Relaxed crystal structures

Zr18V2O41 (P-1), relaxed in r2SCAN+U:
{"group": "P-1", "cell": {"a": 6.835, "b": 7.249, "c": 16.332, "alpha": 89.09, "beta": 78.46, "gamma": 63.56}, "sites": [["Zr", "2i", 0.0293, 0.6362, 0.3123], ["Zr", "2i", 0.0817, 0.084, 0.2781], ["Zr", "2i", 0.1422, 0.7874, 0.9069], ["Zr", "2i", 0.219, 0.0472, 0.5028], ["Zr", "2i", 0.2742, 0.4955, 0.4798], ["Zr", "2i", 0.3726, 0.6709, 0.1165], ["Zr", "2i", 0.3905, 0.1276, 0.0936], ["Zr", "2i", 0.4001, 0.4648, 0.7065], ["Zr", "2i", 0.4576, 0.9112, 0.6818], ["V", "2i", 0.0588, 0.3556, 0.901], ["O", "1a", 0, 0, 0], ["O", "2i", 0.0506, 0.6033, 0.702], ["O", "2i", 0.0665, 0.6295, 0.1813], ["O", "2i", 0.0752, 0.3662, 0.5532], ["O", "2i", 0.0905, 0.3355, 0.066], ["O", "2i", 0.1103, 0.0468, 0.6458], ["O", "2i", 0.1347, 0.0101, 0.1495], ["O", "2i", 0.1363, 0.808, 0.4965], ["O", "2i", 0.1878, 0.6356, 0.0296], ["O", "2i", 0.238, 0.1018, 0.8928], ["O", "2i", 0.2472, 0.0578, 0.3767], ["O", "2i", 0.2626, 0.7763, 0.7555], ["O", "2i", 0.2969, 0.4374, 0.855], ["O", "2i", 0.2999, 0.7296, 0.2533], ["O", "2i", 0.3188, 0.2239, 0.6971], ["O", "2i", 0.3303, 0.4326, 0.3468], ["O", "2i", 0.3774, 0.1135, 0.2228], ["O", "2i", 0.4319, 0.4728, 0.5779], ["O", "2i", 0.4763, 0.8426, 0.0333], ["O", "2i", 0.4849, 0.1515, 0.4547], ["O", "2i", 0.4906, 0.6528, 0.8913]]}

V2O5 (P21/c), relaxed in r2SCAN+U:
{"group": "P2_1/c", "cell": {"a": 7.59, "b": 7.316, "c": 7.974, "beta": 121.96}, "sites": [["V", "4e", 0.7467, 0.2785, 0.0521], ["V", "4e", 0.7489, 0.8737, 0.2545], ["O", "4e", 0.9714, 0.7465, 0.3524], ["O", "4e", 0.5345, 0.7354, 0.1446], ["O", "4e", 0.7367, 0.0223, 0.0856], ["O", "4e", 0.7569, 0.0004, 0.4382], ["O", "4e", 0.7464, 0.3463, 0.2394]]}

ZrV4O12 (R-3), relaxed in r2SCAN+U:
{"group": "R-3", "cell": {"a": 9.115, "c": 23.075}, "sites": [["Zr", "6c", 0, 0, 0.1374], ["V", "6c", 0, 0, 0.3662], ["V", "18f", 0.2706, 0.9904, 0.2528], ["O", "18f", 0.1455, 0.9403, 0.1941], ["O", "18f", 0.1677, 0.0014, 0.3108], ["O", "18f", 0.2141, 0.1551, 0.0904], ["O", "18f", 0.0088, 0.8379, 0.4035]]}

V2O5 (P4/n), no spin, relaxed in r2SCAN+U:
{"group": "P4/n", "origin": 2, "cell": {"a": 6.325, "c": 4.422}, "sites": [["V", "2a", 0.25, 0.75, 0], ["V", "2c", 0.25, 0.25, 0.3178], ["O", "2c", 0.25, 0.25, 0.6752], ["O", "8g", 0.0343, 0.7052, 0.7779]]}

V2O5 (I-4), relaxed in r2SCAN+U:
{"group": "I-4", "cell": {"a": 15.17, "c": 3.534}, "sites": [["V", "2a", 0, 0, 0], ["V", "2c", 0, 0.5, 0.25], ["V", "8g", 0.2101, 0.1114, 0.0033], ["V", "8g", 0.1162, 0.3286, 0.9783], ["O", "2b", 0, 0, 0.5], ["O", "8g", 0.1141, 0.0525, 0.0011], ["O", "8g", 0.2454, 0.1048, 0.5044], ["O", "8g", 0.1762, 0.2145, 0.0077], ["O", "8g", 0.0215, 0.2828, -0.0176], ["O", "8g", 0.1507, 0.3394, 0.4989], ["O", "8g", 0.0791, 0.4456, 0.9991]]}

V2O5 (P1), no spin, relaxed in r2SCAN+U:
{"group": "P1", "cell": {"a": 11.163, "b": 10.665, "c": 3.562, "alpha": 80.4, "beta": 80.51, "gamma": 89.49}, "sites": [["V", "1a", 0.029, 0, 0.015], ["V", "1a", 0.4941, 0.516, 0.7559], ["V", "1a", 0.3374, 0.8988, 0.9171], ["V", "1a", 0.6822, 0.128, 0.0567], ["V", "1a", 0.9036, 0.6849, 0.1795], ["V", "1a", 0.0865, 0.3356, 0.7595], ["V", "1a", 0.4363, 0.2271, 0.6241], ["V", "1a", 0.5631, 0.8168, 0.2998], ["V", "1a", 0.2087, 0.5595, 0.1164], ["V", "1a", 0.7764, 0.4638, 0.8896], ["O", "1a", 0.9975, 0.0081, 0.4753], ["O", "1a", 0.1709, 0.9429, 0.9457], ["O", "1a", 0.8183, 0.0798, 0.0161], ["O", "1a", 0.9397, 0.842, 0.0814], ["O", "1a", 0.0612, 0.1735, 0.854], ["O", "1a", 0.3446, 0.8652, 0.3943], ["O", "1a", 0.643, 0.1532, 0.5895], ["O", "1a", 0.8588, 0.6542, 0.7232], ["O", "1a", 0.1298, 0.3634, 0.229], ["O", "1a", 0.3902, 0.0442, 0.7908], ["O", "1a", 0.5951, 0.9771, 0.2101], ["O", "1a", 0.0351, 0.6161, 0.149], ["O", "1a", 0.9515, 0.3956, 0.801], ["O", "1a", 0.2986, 0.2697, 0.6794], ["O", "1a", 0.6945, 0.7567, 0.2599], ["O", "1a", 0.2557, 0.7054, 0.0188], ["O", "1a", 0.7277, 0.3159, 0.9794], ["O", "1a", 0.4771, 0.2067, 0.1448], ["O", "1a", 0.5, 0.8179, 0.8348], ["O", "1a", 0.1799, 0.5175, 0.632], ["O", "1a", 0.8069, 0.5005, 0.3306], ["O", "1a", 0.5153, 0.3856, 0.5358], ["O", "1a", 0.476, 0.6405, 0.4294], ["O", "1a", 0.3555, 0.4853, 0.0601], ["O", "1a", 0.6341, 0.5412, 0.8983]]}

V2O5 (P42/mbc), relaxed in r2SCAN+U:
{"group": "P4_2/mbc", "cell": {"a": 9.509, "c": 9.096}, "sites": [["V", "8h", 0.2498, 0.0975, 0], ["V", "4b", 0, 0, 0.25], ["V", "4d", 0, 0.5, 0.25], ["O", "16i", 0.1072, 0.1001, 0.1421], ["O", "16i", 0.3542, -0.0002, 0.1411], ["O", "8h", 0.3113, 0.2507, 0]]}

V2O5 (Pnma), relaxed in HSE06:
{"group": "Pnma", "cell": {"a": 8.715, "b": 6.411, "c": 7.67}, "sites": [["V", "4c", 0.1915, 0.25, 0.199], ["V", "4c", 0.8752, 0.25, 0.9103], ["O", "4c", 0.7373, 0.25, 0.0675], ["O", "4c", 0.0462, 0.25, 0.009], ["O", "8d", 0.1429, 0.5323, 0.2146], ["O", "4c", 0.3496, 0.25, 0.1085]]}
